Relaxed structures from a DFT study of MeSH adsorbed on Si(100)-(2×1), with one Cl on each dimer atom

They can include metastable forms and reference structures, such as a clean host or a free molecule. Learned potentials proposed many of the starting structures, and made any amorphous part.

A slab (CCl8H20SSi56), relaxed in r2SCAN+rVV10 with the first 32 atoms held:
86
Lattice="10.8715 0 0 0 10.8715 0 0 0 32" pbc="T T F"
H 0.805 0.805 5.004
H 6.24 0.804 5
H 1.913 1.913 5.004
H 7.35 1.914 5
H 3.523 3.523 5.004
H 8.958 3.522 5
H 4.63 4.63 5.004
H 10.068 4.632 5
H 0.804 6.24 5
H 6.241 6.241 5.004
H 7.348 7.348 5.004
H 1.914 7.35 5
H 3.522 8.958 5
H 8.959 8.959 5.004
H 4.632 10.068 5
H 10.066 10.066 5.004
Si 0 0 5.927
Si 5.436 0 5.927
Si 2.718 2.718 5.927
Si 8.154 2.718 5.927
Si 0 5.436 5.927
Si 5.436 5.436 5.927
Si 2.718 8.154 5.927
Si 8.154 8.154 5.927
Si 4.077 1.359 7.286
Si 9.513 1.359 7.286
Si 1.359 4.077 7.286
Si 6.795 4.077 7.286
Si 4.077 6.795 7.286
Si 9.513 6.795 7.286
Si 1.359 9.513 7.286
Si 6.795 9.513 7.286
Si 8.132 0.022 8.643
Si 5.458 2.696 8.643
Si 10.85 2.74 8.643
Si 8.176 5.414 8.643
Si 2.696 5.458 8.642
Si 0.022 8.132 8.643
Si 5.414 8.175 8.642
Si 2.74 10.85 8.643
Si 1.359 1.36 9.922
Si 4.077 4.078 9.922
Si 6.794 6.795 9.922
Si 9.512 9.513 9.922
Si 6.795 1.359 10.077
Si 9.513 4.076 10.077
Si 1.36 6.794 10.077
Si 4.078 9.513 10.077
Si -0.001 0.001 11.244
Si 2.718 2.719 11.244
Si 5.436 5.436 11.245
Si 8.153 8.154 11.244
Si 5.437 -0.001 11.474
Si 8.154 2.718 11.475
Si 0 5.435 11.473
Si 2.72 8.152 11.473
Si 9.578 1.293 12.727
Si 4.013 1.427 12.722
Si 1.425 4.012 12.726
Si 6.729 4.142 12.726
Si 4.143 6.728 12.726
Si 9.446 6.859 12.721
Si 6.861 9.447 12.727
Si 1.293 9.576 12.721
Si 2.214 0.504 13.928
Si 0.504 2.215 13.938
Si 4.931 3.222 13.94
Si 3.221 4.934 13.942
Si 7.652 5.938 13.938
Si 5.94 7.649 13.939
Si 10.369 8.653 13.935
Si 8.66 10.365 13.94
Cl 2.717 0.013 15.868
Cl 0.016 2.703 15.877
Cl 5.43 2.722 15.873
Cl 2.716 5.437 15.872
Cl 8.152 5.443 15.872
Cl 0.012 8.139 15.861
Cl 5.445 8.14 15.878
Cl 8.17 10.856 15.879
H 2.803 8.338 17.242
H 0.822 9.681 18.36
S 2.548 7.978 18.509
C 1.682 9.494 19
H 2.35 10.352 18.994
H 1.333 9.327 20.018

A slab (CCl8H20SSi56), relaxed in r2SCAN+rVV10 with the first 32 atoms held:
86
Lattice="10.8715 0 0 0 10.8715 0 0 0 32" pbc="T T F"
H 0.805 0.805 5.004
H 6.24 0.804 5
H 1.913 1.913 5.004
H 7.35 1.914 5
H 3.523 3.523 5.004
H 8.958 3.522 5
H 4.63 4.63 5.004
H 10.068 4.632 5
H 0.804 6.24 5
H 6.241 6.241 5.004
H 7.348 7.348 5.004
H 1.914 7.35 5
H 3.522 8.958 5
H 8.959 8.959 5.004
H 4.632 10.068 5
H 10.066 10.066 5.004
Si 0 0 5.927
Si 5.436 0 5.927
Si 2.718 2.718 5.927
Si 8.154 2.718 5.927
Si 0 5.436 5.927
Si 5.436 5.436 5.927
Si 2.718 8.154 5.927
Si 8.154 8.154 5.927
Si 4.077 1.359 7.286
Si 9.513 1.359 7.286
Si 1.359 4.077 7.286
Si 6.795 4.077 7.286
Si 4.077 6.795 7.286
Si 9.513 6.795 7.286
Si 1.359 9.513 7.286
Si 6.795 9.513 7.286
Si 8.132 0.022 8.643
Si 5.458 2.696 8.643
Si 10.85 2.74 8.643
Si 8.176 5.414 8.642
Si 2.696 5.458 8.643
Si 0.022 8.133 8.643
Si 5.414 8.176 8.642
Si 2.74 10.85 8.642
Si 1.359 1.358 9.922
Si 4.077 4.077 9.922
Si 6.795 6.795 9.921
Si 9.513 9.513 9.923
Si 6.795 1.359 10.077
Si 9.513 4.077 10.076
Si 1.359 6.795 10.077
Si 4.077 9.513 10.076
Si 0.001 0 11.245
Si 2.718 2.717 11.244
Si 5.437 5.436 11.244
Si 8.154 8.153 11.244
Si 5.436 -0.001 11.473
Si 8.155 2.719 11.473
Si -0.001 5.437 11.474
Si 2.717 8.155 11.474
Si 9.578 1.294 12.725
Si 4.012 1.423 12.724
Si 1.423 4.011 12.722
Si 6.732 4.144 12.725
Si 4.144 6.731 12.723
Si 9.448 6.863 12.726
Si 6.861 9.448 12.724
Si 1.292 9.577 12.727
Si 2.214 0.504 13.937
Si 0.503 2.215 13.938
Si 4.936 3.219 13.935
Si 3.225 4.928 13.928
Si 7.653 5.94 13.94
Si 5.941 7.65 13.936
Si 10.367 8.658 13.943
Si 8.657 10.369 13.937
Cl 2.709 0.008 15.875
Cl 0.009 2.715 15.873
Cl 5.426 2.728 15.873
Cl 2.735 5.419 15.87
Cl 8.148 5.446 15.875
Cl 5.441 8.147 15.873
Cl 10.845 8.164 15.883
Cl 8.157 10.868 15.87
H 2.591 8.154 17.335
H 1.164 6.071 18.256
C 2.707 7.889 18.384
H 3.56 7.226 18.513
H 2.877 8.797 18.961
S 1.19 7.152 19.052

A slab (CCl8H20SSi56), relaxed in r2SCAN+rVV10 with the first 32 atoms held:
86
Lattice="10.8715 0 0 0 10.8715 0 0 0 32" pbc="T T F"
H 0.805 0.805 5.004
H 6.24 0.804 5
H 1.913 1.913 5.004
H 7.35 1.914 5
H 3.523 3.523 5.004
H 8.958 3.522 5
H 4.63 4.63 5.004
H 10.068 4.632 5
H 0.804 6.24 5
H 6.241 6.241 5.004
H 7.348 7.348 5.004
H 1.914 7.35 5
H 3.522 8.958 5
H 8.959 8.959 5.004
H 4.632 10.068 5
H 10.066 10.066 5.004
Si 0 0 5.927
Si 5.436 0 5.927
Si 2.718 2.718 5.927
Si 8.154 2.718 5.927
Si 0 5.436 5.927
Si 5.436 5.436 5.927
Si 2.718 8.154 5.927
Si 8.154 8.154 5.927
Si 4.077 1.359 7.286
Si 9.513 1.359 7.286
Si 1.359 4.077 7.286
Si 6.795 4.077 7.286
Si 4.077 6.795 7.286
Si 9.513 6.795 7.286
Si 1.359 9.513 7.286
Si 6.795 9.513 7.286
Si 8.132 0.022 8.643
Si 5.458 2.696 8.642
Si 10.85 2.74 8.643
Si 8.175 5.414 8.642
Si 2.696 5.457 8.643
Si 0.022 8.132 8.642
Si 5.414 8.176 8.643
Si 2.74 10.85 8.642
Si 1.359 1.357 9.922
Si 4.077 4.076 9.922
Si 6.795 6.795 9.923
Si 9.514 9.512 9.922
Si 6.795 1.361 10.078
Si 9.511 4.077 10.077
Si 1.358 6.795 10.077
Si 4.077 9.515 10.077
Si 0 0 11.245
Si 2.719 2.715 11.243
Si 5.436 5.435 11.244
Si 8.156 8.153 11.244
Si 5.436 0.003 11.474
Si 8.153 2.719 11.476
Si 10.869 5.437 11.473
Si 2.716 8.156 11.472
Si 9.579 1.294 12.726
Si 4.012 1.425 12.73
Si 1.422 4.008 12.717
Si 6.729 4.144 12.729
Si 4.143 6.734 12.719
Si 9.447 6.861 12.729
Si 6.863 9.45 12.719
Si 1.293 9.579 12.727
Si 2.215 0.502 13.944
Si 0.504 2.215 13.94
Si 4.928 3.228 13.942
Si 3.216 4.936 13.923
Si 7.645 5.946 13.94
Si 5.937 7.658 13.931
Si 10.369 8.659 13.942
Si 8.656 10.37 13.939
Cl 2.714 -0.001 15.876
Cl 0.003 2.717 15.872
Cl 5.406 2.756 15.889
Cl 2.69 5.429 15.856
Cl 8.126 5.459 15.883
Cl 5.428 8.165 15.86
Cl 10.866 8.164 15.879
Cl 8.151 10.868 15.871
H 3.063 7.494 17.8
H 5.288 6.038 17.86
H 4.016 5.149 18.744
C 4.675 6.014 18.759
S 3.739 7.557 18.958
H 5.327 5.946 19.628

A slab (CCl8H20SSi56), relaxed in r2SCAN+rVV10 with the first 32 atoms held:
86
Lattice="10.8715 0 0 0 10.8715 0 0 0 32" pbc="T T F"
H 0.805 0.805 5.004
H 6.24 0.804 5
H 1.913 1.913 5.004
H 7.35 1.914 5
H 3.523 3.523 5.004
H 8.958 3.522 5
H 4.63 4.63 5.004
H 10.068 4.632 5
H 0.804 6.24 5
H 6.241 6.241 5.004
H 7.348 7.348 5.004
H 1.914 7.35 5
H 3.522 8.958 5
H 8.959 8.959 5.004
H 4.632 10.068 5
H 10.066 10.066 5.004
Si 0 0 5.927
Si 5.436 0 5.927
Si 2.718 2.718 5.927
Si 8.154 2.718 5.927
Si 0 5.436 5.927
Si 5.436 5.436 5.927
Si 2.718 8.154 5.927
Si 8.154 8.154 5.927
Si 4.077 1.359 7.286
Si 9.513 1.359 7.286
Si 1.359 4.077 7.286
Si 6.795 4.077 7.286
Si 4.077 6.795 7.286
Si 9.513 6.795 7.286
Si 1.359 9.513 7.286
Si 6.795 9.513 7.286
Si 8.132 0.022 8.643
Si 5.458 2.696 8.642
Si 10.85 2.74 8.643
Si 8.175 5.414 8.643
Si 2.696 5.458 8.642
Si 0.022 8.132 8.643
Si 5.414 8.176 8.643
Si 2.74 10.85 8.643
Si 1.359 1.359 9.922
Si 4.077 4.077 9.922
Si 6.795 6.795 9.922
Si 9.513 9.513 9.922
Si 6.795 1.359 10.077
Si 9.513 4.077 10.077
Si 1.359 6.795 10.077
Si 4.077 9.513 10.077
Si 0 0 11.245
Si 2.719 2.718 11.244
Si 5.436 5.436 11.244
Si 8.153 8.154 11.244
Si 5.436 0 11.473
Si 8.154 2.718 11.473
Si 0 5.436 11.473
Si 2.718 8.154 11.474
Si 9.578 1.294 12.725
Si 4.012 1.425 12.724
Si 1.424 4.011 12.724
Si 6.73 4.143 12.724
Si 4.144 6.731 12.724
Si 9.447 6.86 12.724
Si 6.86 9.447 12.724
Si 1.294 9.578 12.725
Si 2.215 0.504 13.936
Si 0.504 2.215 13.938
Si 4.934 3.221 13.937
Si 3.224 4.931 13.932
Si 7.649 5.941 13.937
Si 5.94 7.652 13.94
Si 10.365 8.659 13.935
Si 8.655 10.37 13.938
Cl 2.718 0.008 15.872
Cl 0.009 2.71 15.874
Cl 5.425 2.731 15.875
Cl 2.724 5.421 15.872
Cl 8.144 5.444 15.872
Cl 5.452 8.129 15.881
Cl 10.859 8.162 15.872
Cl 8.157 10.863 15.873
H 2.745 8.193 17.288
C 2.579 7.973 18.34
H 4.356 6.386 18.379
H 1.799 7.222 18.45
H 2.26 8.885 18.843
S 4.115 7.456 19.153
